Relaxed structures: I4/mmm CaO2(001) on F-43m AgI(100)

4 cells of CaO2(001) on 2 of AgI(100), with [010] along [001]; the film is strained by −0.5% and −0.5% in the plane and +0.7% along its normal. The learned potential PET-MAD placed the film on the substrate, for up to three pairs of terminations. DFT then relaxed up to 6 Å on each side of the interface, with the rest of the substrate held and the rest of the film rigid, and the same atoms of each slab alone.

The interface (12 Ag, 24 Ca, 12 I and 48 O atoms), relaxed in r2SCAN+rVV10:
96
Lattice="4.6049 4.6049 0 -4.6049 4.6049 0 0 0 51.2" pbc="T T F"
I -0.005 2.928 6.9
I -0.011 6.915 7.069
Ag -0.034 0.338 7.573
Ag 2.155 2.163 8.554
Ag 2.426 6.778 8.55
I -2.315 4.547 10.278
I 2.312 4.552 10.276
Ag 0 0 11.923
Ag 0 4.605 11.923
I 0 2.302 13.551
I 0 6.907 13.551
Ag -2.302 2.302 15.179
Ag 2.302 2.302 15.179
I -2.302 4.605 16.807
I 2.302 4.605 16.807
Ag 0 0 18.435
Ag 0 4.605 18.435
I 0.121 2.314 20.07
I 0.123 6.895 20.07
Ag -2.07 2.451 21.791
Ag -2.069 6.753 21.787
Ag -0.403 4.601 23.148
I 2.249 4.602 23.243
I -3.049 4.603 23.335
O 2.02 2.294 26.044
O -0.268 4.613 25.992
O 2.022 6.929 26.044
O 4.312 4.611 26.073
Ca -2.585 4.611 26.795
Ca 2.022 4.61 26.771
Ca -0.281 2.304 26.9
Ca -0.281 6.916 26.9
O 2.022 2.324 27.55
O -0.294 4.609 27.506
O 2.021 6.895 27.55
O 4.335 4.61 27.576
O -0.287 2.332 29.393
O -2.581 4.624 29.39
O 2.007 4.624 29.39
O -0.287 6.917 29.393
Ca 2.018 2.316 30.12
Ca 4.319 4.618 30.113
Ca 2.018 6.921 30.119
Ca -0.283 4.618 30.152
O -0.281 2.31 30.884
O -2.584 4.612 30.884
O 2.021 4.612 30.884
O -0.281 6.915 30.884
O 2.021 2.31 32.718
O -0.281 4.612 32.718
O 4.324 4.612 32.718
O 2.021 6.915 32.718
Ca -0.281 2.31 33.471
Ca -2.583 4.613 33.471
Ca 2.022 4.613 33.471
Ca -0.281 6.915 33.471
O 2.021 2.31 34.224
O -0.281 4.612 34.224
O 4.324 4.612 34.224
O 2.021 6.915 34.224
O -0.281 2.31 36.058
O -2.583 4.612 36.058
O 2.021 4.612 36.058
O -0.281 6.915 36.058
Ca 2.022 2.31 36.812
Ca -0.281 4.613 36.812
Ca 4.324 4.613 36.812
Ca 2.022 6.915 36.812
O -0.281 2.31 37.565
O -2.584 4.612 37.565
O 2.021 4.612 37.565
O -0.281 6.915 37.565
O 2.021 2.31 39.399
O -0.281 4.612 39.399
O 4.324 4.612 39.399
O 2.021 6.915 39.399
Ca -0.288 2.313 40.135
Ca -2.59 4.615 40.135
Ca 2.015 4.615 40.135
Ca -0.288 6.918 40.135
O 2.01 2.316 40.898
O -0.293 4.618 40.898
O 4.312 4.618 40.898
O 2.01 6.921 40.898
O -0.28 2.306 42.765
O -2.583 4.609 42.765
O 2.022 4.609 42.765
O -0.28 6.911 42.765
Ca 2.022 2.306 43.456
Ca -0.281 4.609 43.456
Ca 4.324 4.609 43.456
Ca 2.022 6.911 43.456
O -0.281 2.303 44.275
O -2.584 4.605 44.275
O 2.021 4.605 44.275
O -0.281 6.908 44.275

The strained slab of I4/mmm CaO2(001) alone (24 Ca and 48 O atoms), relaxed in r2SCAN+rVV10:
72
Lattice="4.6049 4.6049 0 -4.6049 4.6049 0 0 0 32" pbc="T T F"
O 2.023 2.311 6.896
O -0.279 4.613 6.896
O 4.325 4.613 6.896
O 2.023 6.916 6.896
Ca -0.279 2.309 7.705
Ca -2.582 4.612 7.705
Ca 2.023 4.612 7.705
Ca -0.279 6.914 7.705
O 2.023 2.31 8.402
O -0.28 4.612 8.402
O 4.326 4.612 8.402
O 2.023 6.914 8.402
O -0.284 2.324 10.251
O -2.587 4.627 10.251
O 2.018 4.627 10.251
O -0.284 6.93 10.251
Ca 2.021 2.317 10.983
Ca -0.282 4.619 10.982
Ca 4.323 4.619 10.983
Ca 2.021 6.921 10.983
O -0.279 2.308 11.743
O -2.582 4.61 11.743
O 2.023 4.61 11.743
O -0.279 6.913 11.743
O 2.024 2.308 13.578
O -0.279 4.61 13.578
O 4.326 4.61 13.578
O 2.024 6.913 13.578
Ca -0.278 2.308 14.331
Ca -2.581 4.611 14.331
Ca 2.024 4.611 14.331
Ca -0.278 6.913 14.331
O 2.023 2.308 15.084
O -0.279 4.61 15.084
O 4.326 4.61 15.084
O 2.023 6.913 15.084
O -0.279 2.308 16.918
O -2.581 4.61 16.918
O 2.024 4.61 16.918
O -0.279 6.913 16.918
Ca 2.024 2.308 17.672
Ca -0.278 4.611 17.672
Ca 4.327 4.611 17.672
Ca 2.024 6.913 17.672
O -0.279 2.308 18.424
O -2.582 4.61 18.424
O 2.023 4.61 18.424
O -0.279 6.913 18.424
O 2.024 2.308 20.259
O -0.279 4.61 20.259
O 4.326 4.61 20.259
O 2.024 6.913 20.259
Ca -0.285 2.311 20.995
Ca -2.588 4.613 20.995
Ca 2.017 4.613 20.995
Ca -0.285 6.916 20.995
O 2.012 2.314 21.758
O -0.29 4.616 21.758
O 4.314 4.616 21.758
O 2.012 6.919 21.758
O -0.278 2.304 23.625
O -2.58 4.607 23.625
O 2.025 4.607 23.625
O -0.278 6.909 23.625
Ca 2.024 2.304 24.316
Ca -0.278 4.607 24.316
Ca 4.327 4.607 24.316
Ca 2.024 6.909 24.316
O -0.279 2.301 25.135
O -2.582 4.604 25.135
O 2.023 4.604 25.135
O -0.279 6.906 25.135

The interface (12 Ag, 24 Ca, 12 I and 48 O atoms), relaxed in r2SCAN+rVV10:
96
Lattice="4.6049 4.6049 0 -4.6049 4.6049 0 0 0 56" pbc="T T F"
I -0.002 6.922 7.488
Ag -1.488 6.909 9.737
Ag 1.487 6.923 9.738
I 2.299 4.615 11.138
I -2.303 4.618 11.154
Ag -0.009 0.016 12.82
Ag 0.007 4.588 12.822
I 0 2.302 14.445
I 0 6.907 14.445
Ag -2.302 2.302 16.073
Ag 2.302 2.302 16.073
I -2.302 4.605 17.701
I 2.302 4.605 17.701
Ag 0 0 19.329
Ag 0 4.605 19.329
I 0 2.302 20.957
I 0 6.907 20.957
Ag 2.275 2.315 22.583
Ag 2.265 6.867 22.612
I -2.117 4.612 24.198
I 2.507 4.574 24.244
Ag 0.403 0.85 25.701
Ag 0.342 3.754 25.654
I -0.859 2.3 27.571
O 1.897 2.3 30.262
O -0.416 4.602 30.262
O 4.187 4.605 30.261
O 1.876 6.907 30.263
Ca -0.406 2.299 31.029
Ca -2.715 4.601 31.095
Ca 1.891 4.601 31.093
Ca -0.415 6.904 31.085
O 1.888 2.299 31.768
O -0.412 4.607 31.767
O 4.195 4.595 31.766
O 1.895 6.902 31.767
O -0.425 2.314 33.608
O -2.726 4.618 33.609
O 1.877 4.618 33.609
O -0.424 6.921 33.61
Ca 1.88 2.307 34.345
Ca -0.421 4.607 34.349
Ca 4.184 4.611 34.35
Ca 1.883 6.912 34.346
O -0.417 2.298 35.101
O -2.72 4.601 35.101
O 1.885 4.601 35.101
O -0.417 6.903 35.101
O 1.886 2.298 36.935
O -0.417 4.601 36.935
O 4.188 4.601 36.935
O 1.886 6.903 36.935
Ca -0.416 2.299 37.689
Ca -2.719 4.601 37.689
Ca 1.886 4.601 37.689
Ca -0.416 6.904 37.689
O 1.885 2.298 38.441
O -0.417 4.601 38.441
O 4.188 4.601 38.441
O 1.885 6.903 38.441
O -0.417 2.298 40.276
O -2.719 4.601 40.276
O 1.886 4.601 40.276
O -0.417 6.903 40.276
Ca 1.886 2.299 41.029
Ca -0.416 4.601 41.029
Ca 4.189 4.601 41.029
Ca 1.886 6.904 41.029
O -0.417 2.298 41.782
O -2.72 4.601 41.782
O 1.885 4.601 41.782
O -0.417 6.903 41.782
O 1.886 2.298 43.616
O -0.417 4.601 43.616
O 4.188 4.601 43.616
O 1.886 6.903 43.616
Ca -0.423 2.301 44.352
Ca -2.726 4.604 44.352
Ca 1.879 4.604 44.352
Ca -0.423 6.906 44.352
O 1.874 2.304 45.115
O -0.428 4.607 45.115
O 4.176 4.607 45.115
O 1.874 6.909 45.115
O -0.416 2.295 46.982
O -2.718 4.597 46.982
O 1.887 4.597 46.982
O -0.416 6.9 46.982
Ca 1.886 2.295 47.673
Ca -0.416 4.597 47.673
Ca 4.189 4.597 47.673
Ca 1.886 6.9 47.673
O -0.417 2.291 48.492
O -2.72 4.594 48.492
O 1.885 4.594 48.492
O -0.417 6.896 48.492
